Relaxed crystal structures

Fe5SiB2 (I4/mcm), relaxed in revTPSS:
{"group": "I4/mcm", "cell": {"a": 5.455, "c": 10.159}, "sites": [["Fe", "4c", 0, 0, 0], ["Fe", "16l", 0.1683, 0.6683, 0.137], ["Si", "4a", 0, 0, 0.25], ["B", "8h", 0.3797, 0.8797, 0]]}
